Relaxed structures: C2/c Bi2Se3O10(100) on R3c BiAlO3(11-20)

2 cells of Bi2Se3O10(100) on 3 of BiAlO3(11-20), with [010] along [2-201]; the film is strained by +2.5% and +0.5% in the plane and −0.7% along its normal. The learned potential PET-MAD placed the film on the substrate, for up to three pairs of terminations. DFT then relaxed up to 6 Å on each side of the interface, with the rest of the substrate held and the rest of the film rigid, and the same atoms of each slab alone.

The interface (42 Al, 66 Bi, 246 O and 36 Se atoms), relaxed in r2SCAN+rVV10:
390
Lattice="0.0728 7.5934 0 -16.1634 0 0 0 0 56" pbc="T T F"
O -11.988 2.322 6.804
O -6.6 2.322 6.804
O -1.212 2.322 6.804
O -11.749 5.783 6.967
O -6.362 5.783 6.967
O -0.974 5.783 6.967
Bi -10.926 3.905 7.701
Bi -5.538 3.905 7.701
Bi -0.15 3.905 7.701
Bi -10.929 0.099 7.878
Bi -5.542 0.099 7.878
Bi -0.154 0.099 7.878
O -13.113 0.223 7.867
O -7.725 0.223 7.867
O -2.337 0.223 7.867
Al -13.043 2.039 8.266
Al -7.655 2.039 8.266
Al -2.267 2.039 8.266
Al -13.038 5.962 8.305
Al -7.65 5.962 8.305
Al -2.262 5.962 8.305
O -12.988 4.07 8.411
O -7.6 4.07 8.411
O -2.212 4.07 8.411
O -11.598 1.868 9.345
O -6.21 1.868 9.345
O -0.823 1.868 9.345
O -14.495 6.189 9.323
O -9.107 6.189 9.323
O -3.719 6.189 9.323
O -14.326 2.037 9.521
O -8.938 2.037 9.521
O -3.55 2.037 9.521
O -11.731 6.305 9.531
O -6.343 6.305 9.531
O -0.955 6.305 9.531
O -15.678 4.061 10.532
O -10.29 4.061 10.532
O -4.903 4.061 10.532
Al -15.854 2.127 10.741
Al -10.466 2.127 10.741
Al -5.079 2.127 10.741
Al -15.795 5.93 10.746
Al -10.407 5.93 10.746
Al -5.02 5.93 10.746
Bi -13.444 0.138 10.834
Bi -8.056 0.138 10.834
Bi -2.668 0.138 10.834
Bi -13.439 3.9 10.83
Bi -8.051 3.9 10.83
Bi -2.663 3.9 10.83
O -15.667 0.266 11.078
O -10.279 0.266 11.078
O -4.892 0.266 11.078
O -14.232 5.84 11.953
O -8.844 5.84 11.953
O -3.456 5.84 11.953
O -11.775 2.368 12.065
O -6.387 2.368 12.065
O -0.999 2.368 12.065
O -14.461 2.361 12.151
O -9.074 2.361 12.151
O -3.686 2.361 12.151
O -11.545 5.865 12.26
O -6.157 5.865 12.26
O -0.769 5.865 12.26
O -13.011 0.262 13.235
O -7.623 0.262 13.235
O -2.235 0.262 13.235
Bi -16.101 0.044 13.449
Bi -10.713 0.044 13.449
Bi -5.325 0.044 13.449
Al -13.14 2.116 13.449
Al -7.752 2.116 13.449
Al -2.364 2.116 13.449
Bi -16.064 3.841 13.449
Bi -10.676 3.841 13.449
Bi -5.289 3.841 13.449
Al -13.104 5.913 13.449
Al -7.716 5.913 13.449
Al -2.328 5.913 13.449
O -12.974 4.058 13.663
O -7.587 4.058 13.663
O -2.199 4.058 13.663
O -11.581 2.068 14.637
O -6.194 2.068 14.637
O -0.806 2.068 14.637
O -14.451 6.168 14.722
O -9.063 6.168 14.722
O -3.676 6.168 14.722
O -14.275 2.068 14.936
O -8.887 2.068 14.936
O -3.5 2.068 14.936
O -11.757 6.168 14.851
O -6.37 6.168 14.851
O -0.982 6.168 14.851
O -15.668 4.058 15.91
O -10.28 4.058 15.91
O -4.893 4.058 15.91
Bi -13.407 0.044 16.125
Bi -8.019 0.044 16.125
Bi -2.631 0.044 16.125
Al -15.834 2.116 16.125
Al -10.446 2.116 16.125
Al -5.058 2.116 16.125
Bi -13.37 3.841 16.125
Bi -7.983 3.841 16.125
Bi -2.595 3.841 16.125
Al -15.797 5.913 16.125
Al -10.41 5.913 16.125
Al -5.022 5.913 16.125
O -15.705 0.262 16.338
O -10.317 0.262 16.338
O -4.929 0.262 16.338
O -14.239 5.865 17.313
O -8.851 5.865 17.313
O -3.463 5.865 17.313
O -11.794 2.372 17.398
O -6.406 2.372 17.398
O -1.018 2.372 17.398
O -14.488 2.372 17.527
O -9.1 2.372 17.527
O -3.712 2.372 17.527
O -11.545 5.865 17.611
O -6.157 5.865 17.611
O -0.769 5.865 17.611
O -13.011 0.262 18.586
O -7.623 0.262 18.586
O -2.235 0.262 18.586
Bi -16.101 0.044 18.8
Bi -10.713 0.044 18.8
Bi -5.325 0.044 18.8
Al -13.14 2.116 18.8
Al -7.752 2.116 18.8
Al -2.364 2.116 18.8
Bi -16.064 3.841 18.8
Bi -10.676 3.841 18.8
Bi -5.289 3.841 18.8
Al -13.104 5.913 18.8
Al -7.716 5.913 18.8
Al -2.328 5.913 18.8
O -12.974 4.058 19.014
O -7.587 4.058 19.014
O -2.199 4.058 19.014
O -6.158 2.041 19.967
O -11.565 2.077 19.952
O -0.756 2.058 19.959
O -14.414 6.182 20.127
O -9.055 6.154 20.092
O -3.637 6.162 20.13
O -11.758 6.182 20.189
O -6.341 6.175 20.175
O -0.929 6.159 20.165
O -3.466 2.019 20.306
O -8.882 2.063 20.306
O -14.216 2.035 20.374
O -15.571 4.033 21.223
O -4.852 4.042 21.161
O -10.333 4.063 21.238
Bi -8.096 0.123 21.436
Bi -2.724 0.119 21.44
Bi -13.302 3.887 21.392
Bi -2.649 3.917 21.438
Bi -13.374 0.028 21.474
Al -15.82 2.139 21.485
Al -10.465 2.141 21.526
Al -5.082 2.138 21.514
Bi -8.034 3.945 21.515
Al -15.802 5.896 21.497
Al -10.418 5.932 21.515
Al -5.075 5.901 21.514
O -10.318 0.28 21.681
O -15.753 0.277 21.786
O -4.96 0.252 21.762
O -11.947 2.303 22.594
O -1.036 2.461 22.641
O -6.415 2.486 22.695
O -8.918 5.866 22.725
O -6.277 5.561 22.837
O -3.594 5.811 22.785
O -14.326 5.872 22.758
O -3.725 2.347 22.894
O -0.822 5.705 22.851
O -11.632 5.915 22.864
O -9.143 2.365 22.962
O -14.673 2.282 23.146
O -7.558 0.26 23.836
O -2.218 0.24 23.889
Al -2.275 2.178 23.938
Al -2.23 5.827 23.93
O -13.124 0.248 24.032
Al -13.071 2.151 23.981
Al -7.649 2.186 23.986
Al -13.032 5.854 23.999
Al -7.669 5.921 24.086
Bi -16.146 0.26 24.169
Bi 0.008 3.844 24.305
O -13.085 4.031 24.303
Bi -10.948 0.071 24.419
Bi -5.448 0.25 24.426
O -7.666 4.036 24.42
O -2.272 4.023 24.364
Bi -5.494 4.096 24.385
Bi -10.891 3.975 24.621
O -0.869 2.016 25.165
O -6.377 1.98 25.328
O -11.757 2.06 25.294
O -1.004 6.039 25.325
O -6.195 6.082 25.322
O -11.849 5.992 25.421
O -8.924 6.187 25.516
O -10.01 4.132 26.888
O 0.023 4.537 26.985
Se -8.959 5.404 26.984
Se -0.887 5.99 27.078
O -2.58 6.154 27.24
O -0.03 7.375 27.192
O -7.51 4.866 27.505
O -9.524 6.56 28.017
O -12.555 0.106 28.431
O -4.57 0.244 28.472
Se -14.112 0.788 28.648
Se -6.147 0.778 28.583
Se -2.008 1.878 28.585
Se -10.141 1.941 28.738
O -0.39 2.304 28.936
O -0.914 5.627 28.944
O -8.496 2.266 28.995
Bi -15.5 4.198 29.287
O -2.899 3.064 29.427
Bi -3.01 6.228 29.489
O -10.912 3.206 29.577
Bi -11.246 6.362 29.647
O -6.803 7.248 29.64
O -13.833 2.089 29.741
O -5.924 2.164 29.732
Bi -7.187 3.984 29.749
O -14.725 7.222 29.711
O -2.099 0.604 29.773
O -10.323 0.714 30.005
O -5.212 4.471 31.082
O -13.209 4.6 31.059
O -9.185 5.988 31.122
O -0.266 3.771 31.276
Bi -12.113 2.622 31.423
Bi -3.963 2.57 31.422
O -1.315 6.224 31.426
O -4.394 7.03 31.394
Bi -16.064 0.316 31.461
Bi -8.015 0.28 31.497
O -8.381 3.5 31.532
O -12.362 7.06 31.467
O -2.763 4.308 32.068
O -10.805 4.337 32.262
Se -1.137 4.765 32.342
Se -13.171 5.817 32.324
Se -5.086 5.823 32.3
O -14.825 6.243 32.296
O -6.764 6.184 32.302
Se -9.182 4.743 32.394
O -14.298 1.426 32.708
O -6.216 1.426 32.708
O -10.259 1.573 32.717
O -2.178 1.573 32.717
O -12.854 3.282 33.819
O -4.772 3.282 33.819
O -8.713 7.398 33.833
O -0.631 7.398 33.833
Se -10.156 0.67 34.102
Se -2.074 0.67 34.102
Se -14.185 2.339 34.083
Se -6.103 2.339 34.083
O -15.559 3.2 34.354
O -7.477 3.2 34.354
O -11.418 7.325 34.367
O -3.336 7.325 34.367
O -14.08 1.437 35.47
O -5.998 1.437 35.47
O -10.043 1.584 35.477
O -1.961 1.584 35.477
O -9.463 4.369 35.938
O -1.381 4.369 35.938
Se -11.119 4.736 35.873
Se -3.037 4.736 35.873
Se -15.137 5.841 35.852
Se -7.055 5.841 35.852
O -13.5 6.297 35.881
O -5.419 6.297 35.881
Bi -12.295 0.351 36.715
Bi -4.213 0.351 36.715
Bi -8.223 2.66 36.707
Bi -0.142 2.66 36.707
O -11.894 3.545 36.82
O -3.812 3.545 36.82
O -15.868 7.026 36.833
O -7.787 7.026 36.833
O -15.057 4.535 37.037
O -6.976 4.535 37.037
O -11.05 6.04 37.07
O -2.969 6.04 37.07
O -10.184 0.771 38.327
O -2.102 0.771 38.327
O -14.263 2.264 38.364
O -6.181 2.264 38.364
O -9.354 3.265 38.582
O -1.272 3.265 38.582
O -13.375 7.37 38.57
O -5.293 7.37 38.57
Bi -13.022 4.141 38.695
Bi -4.94 4.141 38.695
Bi -8.949 6.458 38.682
Bi -0.867 6.458 38.682
O -15.814 0.498 39.53
O -7.732 0.498 39.53
Se -10.124 2.072 39.528
Se -2.042 2.072 39.528
O -11.781 2.431 39.464
O -3.699 2.431 39.464
Se -14.179 0.957 39.553
Se -6.098 0.957 39.553
O -11.202 5.223 39.927
O -3.121 5.223 39.927
O -15.245 5.37 39.935
O -7.164 5.37 39.935
O -9.759 7.079 41.037
O -1.677 7.079 41.037
O -13.772 3.601 41.051
O -5.69 3.601 41.051
Se -15.142 4.467 41.32
Se -7.06 4.467 41.32
Se -11.089 6.136 41.301
Se -3.008 6.136 41.301
O -8.395 3.529 41.585
O -0.314 3.529 41.585
O -12.463 6.996 41.572
O -4.381 6.996 41.572
O -10.985 5.234 42.688
O -2.903 5.234 42.688
O -15.029 5.38 42.696
O -6.947 5.38 42.696
O -14.479 0.598 43.147
O -6.397 0.598 43.147
Se -16.15 0.99 43.132
Se -8.068 0.99 43.132
Se -12.033 2.034 43.074
Se -3.951 2.034 43.074
O -10.431 2.512 43.291
O -2.35 2.512 43.291
Bi -13.232 6.48 43.918
Bi -5.15 6.48 43.918
Bi -9.126 4.237 43.985
Bi -1.044 4.237 43.985
O -11.933 0.662 44.124
O -3.852 0.662 44.124
O -12.918 3.145 44.072
O -4.836 3.145 44.072
O -8.737 7.39 44.054
O -0.656 7.39 44.054
O -16.026 2.317 44.328
O -7.944 2.317 44.328
O -15.261 4.743 45.579
O -7.179 4.743 45.579
O -11.088 6.189 45.621
O -3.006 6.189 45.621
O -14.331 7.216 45.757
O -6.249 7.216 45.757
Bi -13.99 2.724 45.863
Bi -5.908 2.724 45.863
O -10.227 3.726 45.914
O -2.146 3.726 45.914
Bi -10.101 0.476 45.985
Bi -2.019 0.476 45.985
O -12.751 4.467 46.533
O -4.67 4.467 46.533
O -12.215 1.574 46.666
O -4.133 1.574 46.666
Se -11.124 4.869 46.797
Se -3.043 4.869 46.797
Se -15.067 6.042 46.761
Se -6.986 6.042 46.761
O -8.576 6.583 46.878
O -0.494 6.583 46.878
O -10.76 0.163 48.174
O -2.678 0.163 48.174
Se -12.127 1.142 48.359
Se -4.045 1.142 48.359
O -13.466 0.323 48.711
O -5.384 0.323 48.711
O -11.834 2.489 49.186
O -3.752 2.489 49.186

The strained slab of C2/c Bi2Se3O10(100) alone (24 Bi, 120 O and 36 Se atoms), relaxed in r2SCAN+rVV10:
180
Lattice="0.0728 7.5934 0 -16.1634 0 0 0 0 36" pbc="T T F"
O -9.436 4.302 6.561
O -1.355 4.301 6.562
O -15.882 6.487 7.012
O -7.8 6.489 7.012
Se -9.138 5.664 7.356
Se -1.057 5.663 7.357
O -10.495 6.651 7.545
O -2.413 6.651 7.544
O -12.678 0.219 8.81
O -4.596 0.219 8.81
Se -14.267 0.758 8.928
Se -6.185 0.758 8.928
Se -10.15 1.926 8.882
Se -2.069 1.926 8.882
O -9.065 5.234 9.053
O -0.983 5.234 9.053
O -8.515 2.329 9.152
O -0.434 2.33 9.152
Bi -11.157 6.337 9.723
Bi -3.075 6.337 9.722
O -11.042 3.07 9.762
O -2.961 3.071 9.762
Bi -15.388 4.07 9.832
Bi -7.307 4.07 9.832
O -14.943 7.177 9.924
O -6.861 7.176 9.924
O -10.174 0.627 10.08
O -2.092 0.628 10.08
O -14.086 2.056 10.111
O -6.005 2.056 10.111
O -13.314 4.496 11.353
O -5.232 4.496 11.353
O -8.35 3.668 11.641
O -0.268 3.668 11.641
O -9.338 6.151 11.589
O -1.257 6.151 11.589
O -12.467 7.022 11.643
O -4.385 7.022 11.642
Bi -12.139 2.578 11.703
Bi -4.057 2.578 11.703
Bi -16.096 0.317 11.774
Bi -8.014 0.317 11.774
O -10.836 4.295 12.411
O -2.755 4.295 12.411
Se -9.238 4.778 12.636
Se -1.156 4.778 12.636
Se -13.19 5.819 12.557
Se -5.108 5.819 12.556
O -14.863 6.212 12.563
O -6.78 6.212 12.563
O -14.313 1.428 12.999
O -6.231 1.428 12.999
O -10.274 1.574 13.007
O -2.193 1.574 13.007
O -12.869 3.284 14.109
O -4.787 3.284 14.109
O -8.728 7.4 14.123
O -0.646 7.4 14.123
Se -10.171 0.671 14.392
Se -2.089 0.671 14.392
Se -14.2 2.341 14.373
Se -6.118 2.341 14.373
O -15.574 3.201 14.644
O -7.492 3.201 14.644
O -11.433 7.327 14.657
O -3.351 7.327 14.657
O -14.095 1.439 15.76
O -6.013 1.439 15.76
O -10.057 1.585 15.768
O -1.976 1.585 15.768
Se -15.152 5.843 16.142
Se -7.07 5.843 16.142
O -9.478 4.37 16.229
O -1.396 4.37 16.229
Se -11.134 4.738 16.163
Se -3.052 4.738 16.163
O -13.515 6.299 16.172
O -5.434 6.299 16.172
Bi -12.31 0.353 17.005
Bi -4.228 0.353 17.005
Bi -8.238 2.661 16.997
Bi -0.157 2.661 16.997
O -11.909 3.547 17.111
O -3.827 3.547 17.111
O -15.883 7.028 17.123
O -7.801 7.028 17.123
O -15.072 4.536 17.328
O -6.99 4.536 17.328
O -11.065 6.042 17.361
O -2.984 6.042 17.361
O -10.199 0.773 18.617
O -2.117 0.773 18.617
O -14.278 2.266 18.655
O -6.196 2.266 18.655
O -9.369 3.267 18.873
O -1.287 3.267 18.873
O -13.39 7.372 18.86
O -5.308 7.372 18.86
Bi -13.037 4.143 18.986
Bi -4.955 4.143 18.986
Bi -8.964 6.459 18.973
Bi -0.882 6.459 18.973
O -15.828 0.5 19.82
O -7.747 0.5 19.82
Se -14.194 0.959 19.844
Se -6.113 0.959 19.844
Se -10.139 2.074 19.819
Se -2.057 2.074 19.819
O -11.796 2.432 19.754
O -3.714 2.432 19.754
O -11.217 5.224 20.217
O -3.136 5.224 20.217
O -15.26 5.371 20.226
O -7.179 5.371 20.226
O -13.787 3.603 21.341
O -5.705 3.603 21.341
O -9.774 7.081 21.328
O -1.692 7.081 21.328
Se -15.157 4.468 21.611
Se -7.075 4.468 21.611
Se -11.104 6.137 21.592
Se -3.023 6.137 21.592
O -8.41 3.53 21.876
O -0.329 3.53 21.876
O -12.478 6.998 21.863
O -4.396 6.998 21.863
O -10.999 5.236 22.979
O -2.918 5.236 22.979
O -15.043 5.382 22.986
O -6.962 5.382 22.986
O -14.494 0.6 23.437
O -6.412 0.6 23.437
Se -8.083 0.991 23.422
Se -0.001 0.991 23.422
Se -12.048 2.035 23.365
Se -3.966 2.035 23.365
O -10.446 2.514 23.581
O -2.365 2.514 23.581
Bi -13.247 6.482 24.208
Bi -5.165 6.482 24.208
Bi -9.141 4.238 24.275
Bi -1.059 4.238 24.275
O -8.752 7.391 24.344
O -0.671 7.391 24.344
O -11.948 0.663 24.414
O -3.867 0.663 24.414
O -12.932 3.147 24.362
O -4.851 3.147 24.362
O -16.041 2.319 24.618
O -7.959 2.319 24.618
O -15.276 4.744 25.869
O -7.194 4.744 25.869
O -11.103 6.191 25.911
O -3.021 6.191 25.911
O -14.346 7.218 26.048
O -6.264 7.218 26.048
Bi -14.005 2.725 26.154
Bi -5.923 2.725 26.154
O -10.242 3.728 26.204
O -2.16 3.728 26.204
Bi -10.116 0.477 26.276
Bi -2.034 0.477 26.276
O -12.766 4.469 26.824
O -4.684 4.469 26.824
O -12.229 1.576 26.957
O -4.148 1.576 26.957
Se -11.139 4.87 27.087
Se -3.058 4.87 27.087
Se -15.082 6.044 27.052
Se -7 6.044 27.052
O -8.591 6.585 27.169
O -0.509 6.585 27.169
O -10.775 0.165 28.464
O -2.693 0.165 28.464
Se -12.142 1.143 28.649
Se -4.06 1.143 28.649
O -13.481 0.325 29.002
O -5.399 0.325 29.002
O -11.849 2.49 29.477
O -3.767 2.49 29.477

The interface (42 Al, 66 Bi, 246 O and 36 Se atoms), relaxed in r2SCAN+rVV10:
390
Lattice="0.0728 7.5934 0 -16.1634 0 0 0 0 56" pbc="T T F"
O -14.075 2.393 6.865
O -8.687 2.393 6.865
O -3.3 2.393 6.865
O -14.644 5.845 7.045
O -9.256 5.845 7.045
O -3.868 5.845 7.045
O -12.845 0.109 7.72
O -7.458 0.109 7.72
O -2.07 0.109 7.72
Bi -15.274 3.89 7.654
Bi -9.886 3.89 7.654
Bi -4.498 3.89 7.654
Bi -15.993 0.002 8.103
Bi -10.605 0.002 8.103
Bi -5.217 0.002 8.103
Al -13.148 1.836 8.25
Al -7.76 1.836 8.25
Al -2.372 1.836 8.25
Al -13.266 6.042 8.3
Al -7.878 6.042 8.3
Al -2.491 6.042 8.3
O -13.332 4.226 8.566
O -7.944 4.226 8.566
O -2.556 4.226 8.566
O -11.636 1.928 9.244
O -6.248 1.928 9.244
O -0.86 1.928 9.244
O -11.647 6.167 9.368
O -6.259 6.167 9.368
O -0.872 6.167 9.368
O -14.341 1.906 9.618
O -8.953 1.906 9.618
O -3.565 1.906 9.618
O -14.465 6.447 9.573
O -9.077 6.447 9.573
O -3.689 6.447 9.573
O -15.608 4.067 10.562
O -10.22 4.067 10.562
O -4.832 4.067 10.562
Al -15.908 2.152 10.734
Al -10.52 2.152 10.734
Al -5.133 2.152 10.734
Al -15.823 5.932 10.818
Al -10.436 5.932 10.818
Al -5.048 5.932 10.818
Bi -13.399 3.925 10.867
Bi -8.011 3.925 10.867
Bi -2.624 3.925 10.867
Bi -13.482 0.223 11.003
Bi -8.094 0.223 11.003
Bi -2.706 0.223 11.003
O -15.762 0.295 11.169
O -10.375 0.295 11.169
O -4.987 0.295 11.169
O -11.764 2.397 12.11
O -6.376 2.397 12.11
O -0.988 2.397 12.11
O -14.249 5.855 12.057
O -8.861 5.855 12.057
O -3.473 5.855 12.057
O -14.437 2.326 12.21
O -9.05 2.326 12.21
O -3.662 2.326 12.21
O -11.545 5.865 12.336
O -6.157 5.865 12.336
O -0.769 5.865 12.336
O -13.011 0.262 13.311
O -7.623 0.262 13.311
O -2.235 0.262 13.311
Bi -16.101 0.044 13.525
Bi -10.713 0.044 13.525
Bi -5.325 0.044 13.525
Al -13.14 2.116 13.525
Al -7.752 2.116 13.525
Al -2.364 2.116 13.525
Bi -16.064 3.841 13.525
Bi -10.676 3.841 13.525
Bi -5.289 3.841 13.525
Al -13.104 5.913 13.525
Al -7.716 5.913 13.525
Al -2.328 5.913 13.525
O -12.974 4.058 13.739
O -7.587 4.058 13.739
O -2.199 4.058 13.739
O -11.581 2.068 14.714
O -6.194 2.068 14.714
O -0.806 2.068 14.714
O -14.451 6.168 14.798
O -9.063 6.168 14.798
O -3.676 6.168 14.798
O -11.757 6.168 14.928
O -6.37 6.168 14.928
O -0.982 6.168 14.928
O -14.275 2.068 15.012
O -8.887 2.068 15.012
O -3.5 2.068 15.012
O -15.668 4.058 15.987
O -10.28 4.058 15.987
O -4.893 4.058 15.987
Bi -13.407 0.044 16.201
Bi -8.019 0.044 16.201
Bi -2.631 0.044 16.201
Al -15.834 2.116 16.201
Al -10.446 2.116 16.201
Al -5.058 2.116 16.201
Bi -13.37 3.841 16.201
Bi -7.983 3.841 16.201
Bi -2.595 3.841 16.201
Al -15.797 5.913 16.201
Al -10.41 5.913 16.201
Al -5.022 5.913 16.201
O -15.705 0.262 16.415
O -10.317 0.262 16.415
O -4.929 0.262 16.415
O -14.239 5.865 17.389
O -8.851 5.865 17.389
O -3.463 5.865 17.389
O -11.794 2.372 17.474
O -6.406 2.372 17.474
O -1.018 2.372 17.474
O -14.488 2.372 17.603
O -9.1 2.372 17.603
O -3.712 2.372 17.603
O -11.545 5.865 17.688
O -6.157 5.865 17.688
O -0.769 5.865 17.688
O -13.011 0.262 18.663
O -7.623 0.262 18.663
O -2.235 0.262 18.663
Bi -16.101 0.044 18.876
Bi -10.713 0.044 18.876
Bi -5.325 0.044 18.876
Al -13.14 2.116 18.876
Al -7.752 2.116 18.876
Al -2.364 2.116 18.876
Bi -16.064 3.841 18.876
Bi -10.676 3.841 18.876
Bi -5.289 3.841 18.876
Al -13.104 5.913 18.876
Al -7.716 5.913 18.876
Al -2.328 5.913 18.876
O -12.974 4.058 19.09
O -7.587 4.058 19.09
O -2.199 4.058 19.09
O -11.602 2.048 20.123
O -6.223 2.049 20.114
O -0.831 2.052 20.097
O -3.684 6.211 20.128
O -14.424 6.114 20.174
O -9.037 6.169 20.165
O -3.531 2.019 20.335
O -14.314 2.085 20.321
O -8.903 2.063 20.346
O -11.731 6.189 20.297
O -6.363 6.193 20.31
O -0.975 6.182 20.294
O -4.913 4.064 21.241
O -15.726 4.078 21.333
O -10.306 4.087 21.285
Bi -8.013 3.925 21.404
Bi -13.462 3.962 21.445
Bi -2.669 0.124 21.491
Bi -13.448 0.164 21.513
Bi -2.609 3.922 21.488
Bi -8.005 0.085 21.577
Al -15.874 2.094 21.609
Al -10.452 2.12 21.618
Al -5.077 2.138 21.602
Al -5.082 5.913 21.644
Al -15.849 5.983 21.64
Al -10.433 5.957 21.607
O -15.645 0.257 21.774
O -10.225 0.265 21.861
O -4.872 0.264 21.915
O -3.494 5.707 22.643
O -8.842 5.74 22.713
O -3.66 2.553 22.849
O -14.302 5.702 22.762
O -14.456 2.494 22.852
O -9.052 2.594 22.864
O -0.955 2.344 22.986
O -6.267 2.361 23.017
O -11.655 2.34 23.065
O -11.516 5.807 23.183
O -6.193 5.79 23.154
O -0.81 5.804 23.164
O -13.299 0.284 23.799
O -2.65 0.253 23.898
O -7.936 0.415 24.001
Al -13.213 2.232 24.128
Al -7.784 2.259 24.087
Bi -16.094 3.987 24.137
Al -7.705 5.588 24.129
Al -13.128 5.808 24.124
Al -2.445 5.866 24.101
Al -2.449 2.125 24.221
Bi -10.646 3.978 24.249
Bi -5.004 3.82 24.379
Bi -4.802 0.134 24.52
O -2.128 4.059 24.508
Bi -10.011 0.02 24.602
O -12.825 4.021 24.56
O -7.298 3.915 24.724
Bi -15.209 0.218 24.889
O -4.019 2.029 25.315
O -9.245 2.198 25.322
O -8.932 5.957 25.365
O -3.717 6.072 25.367
O -14.214 1.896 25.59
O -14.028 6.205 25.61
O -1.275 1.855 25.736
O -0.141 4.088 26.723
O -10.212 0.591 26.919
Se -1.27 2.949 27.005
Se -9.309 2.009 27.088
O -7.637 1.752 27.166
O -10.319 3.376 27.215
O -2.727 3.641 27.31
O -1 2.044 28.362
O -4.783 4.439 28.464
O -12.682 4.696 28.467
Se -14.277 5.193 28.514
Se -6.301 5.163 28.611
Se -10.182 6.316 28.57
Se -2.174 6.374 28.572
O -0.525 6.768 28.739
O -9.343 1.926 28.903
O -8.553 6.713 28.917
Bi -11.234 3.133 29.444
Bi -15.419 0.836 29.526
Bi -7.487 0.967 29.46
Bi -3.327 3.187 29.537
O -15.027 4.032 29.545
O -11.12 7.415 29.459
O -2.998 7.573 29.452
O -7.14 4 29.553
O -14.156 6.527 29.73
O -10.197 5.002 29.794
O -2.225 5.094 29.793
O -6.004 6.421 29.756
O -13.494 1.298 31.001
O -5.257 1.418 31.034
O -1.313 2.931 31.148
O -0.394 0.437 31.289
O -9.534 3.005 31.315
O -12.603 3.827 31.32
O -4.512 3.924 31.341
O -8.527 0.521 31.393
Bi 0.039 4.73 31.397
Bi -8.15 4.768 31.425
Bi -12.177 6.969 31.368
Bi -4.091 7.047 31.404
O -11.047 1.146 32.023
O -2.826 1.143 32.151
Se -13.329 2.619 32.218
O -14.992 3.047 32.227
O -6.918 3.067 32.211
Se -9.432 1.592 32.34
Se -1.214 1.606 32.278
Se -5.261 2.696 32.259
O -14.378 5.854 32.659
O -6.296 5.854 32.659
O -10.339 6.001 32.668
O -2.257 6.001 32.668
O -13.007 0.117 33.77
O -4.925 0.117 33.77
O -8.866 4.233 33.784
O -0.784 4.233 33.784
Se -14.265 6.767 34.034
Se -6.183 6.767 34.034
Se -10.235 5.098 34.053
Se -2.154 5.098 34.053
O -15.711 0.034 34.305
O -7.63 0.034 34.305
O -11.571 4.16 34.318
O -3.489 4.16 34.318
O -14.16 5.865 35.421
O -6.078 5.865 35.421
O -10.122 6.012 35.428
O -2.04 6.012 35.428
Se -11.271 1.571 35.824
Se -3.19 1.571 35.824
Se -15.289 2.676 35.803
Se -7.207 2.676 35.803
O -13.653 3.132 35.833
O -5.571 3.132 35.833
O -9.615 1.203 35.889
O -1.534 1.203 35.889
Bi -12.375 4.78 36.666
Bi -4.293 4.78 36.666
Bi -8.303 7.088 36.658
Bi -0.222 7.088 36.658
O -12.046 0.38 36.771
O -3.964 0.38 36.771
O -16.021 3.861 36.784
O -7.939 3.861 36.784
O -15.21 1.369 36.988
O -7.128 1.369 36.988
O -11.203 2.875 37.021
O -3.121 2.875 37.021
O -10.264 5.199 38.278
O -2.182 5.199 38.278
O -14.343 6.692 38.316
O -6.261 6.692 38.316
O -9.506 0.1 38.533
O -1.425 0.1 38.533
O -13.527 4.205 38.521
O -5.446 4.205 38.521
Bi -13.175 0.976 38.646
Bi -5.093 0.976 38.646
Bi -9.101 3.292 38.633
Bi -1.02 3.292 38.633
O -11.861 6.859 39.415
O -3.779 6.859 39.415
O -15.893 4.926 39.481
O -7.811 4.926 39.481
Se -14.259 5.386 39.504
Se -6.177 5.386 39.504
Se -10.203 6.5 39.48
Se -2.122 6.5 39.48
O -11.355 2.058 39.878
O -3.273 2.058 39.878
O -15.398 2.204 39.886
O -7.316 2.204 39.886
O -13.925 0.436 41.002
O -5.843 0.436 41.002
O -9.911 3.914 40.988
O -1.829 3.914 40.988
Se -15.294 1.301 41.272
Se -7.213 1.301 41.272
Se -11.242 2.97 41.252
Se -3.16 2.97 41.252
O -8.548 0.364 41.536
O -0.466 0.364 41.536
O -12.616 3.831 41.523
O -4.534 3.831 41.523
O -11.137 2.069 42.639
O -3.055 2.069 42.639
O -15.181 2.215 42.647
O -7.099 2.215 42.647
Se -12.113 6.462 43.025
Se -4.031 6.462 43.025
O -14.558 5.027 43.098
O -6.476 5.027 43.098
Se -8.148 5.418 43.083
Se -0.066 5.418 43.083
O -10.511 6.94 43.242
O -2.429 6.94 43.242
Bi -9.278 1.071 43.936
Bi -1.196 1.071 43.936
Bi -13.384 3.315 43.869
Bi -5.303 3.315 43.869
O -8.89 4.224 44.005
O -0.808 4.224 44.005
O -12.997 7.574 44.023
O -4.916 7.574 44.023
O -12.013 5.09 44.075
O -3.931 5.09 44.075
O -8.024 6.745 44.279
O 0.058 6.745 44.279
O -15.413 1.577 45.53
O -7.331 1.577 45.53
O -11.24 3.024 45.572
O -3.159 3.024 45.572
O -14.484 4.051 45.708
O -6.402 4.051 45.708
Bi -14.069 7.152 45.815
Bi -5.988 7.152 45.815
O -10.38 0.561 45.865
O -2.298 0.561 45.865
Bi -10.181 4.904 45.936
Bi -2.099 4.904 45.936
O -12.904 1.302 46.484
O -4.822 1.302 46.484
O -12.294 6.003 46.617
O -4.213 6.003 46.617
Se -11.277 1.704 46.748
Se -3.195 1.704 46.748
Se -15.22 2.877 46.712
Se -7.138 2.877 46.712
O -8.729 3.418 46.829
O -0.647 3.418 46.829
O -10.84 4.591 48.125
O -2.758 4.591 48.125
Se -12.206 5.57 48.31
Se -4.125 5.57 48.31
O -13.546 4.751 48.662
O -5.464 4.751 48.662
O -11.914 6.917 49.137
O -3.832 6.917 49.137
